Relaxed crystal structures

FeVMoO7 (Pmn21), relaxed in r2SCAN+U:
{"group": "Pmn2_1", "cell": {"a": 5.604, "b": 8.797, "c": 7.265}, "sites": [["Fe", "2a", 0, 0.7357, 0], ["Mo", "2a", 0, 0.1321, 0.8057], ["V", "2a", 0, 0.3713, 0.2164], ["O", "2a", 0, 0.2495, 0.0122], ["O", "2a", 0, 0.9405, 0.8676], ["O", "2a", 0, 0.5529, 0.1476], ["O", "4b", 0.2461, 0.8307, 0.1749], ["O", "4b", 0.2542, 0.6662, 0.8386]]}
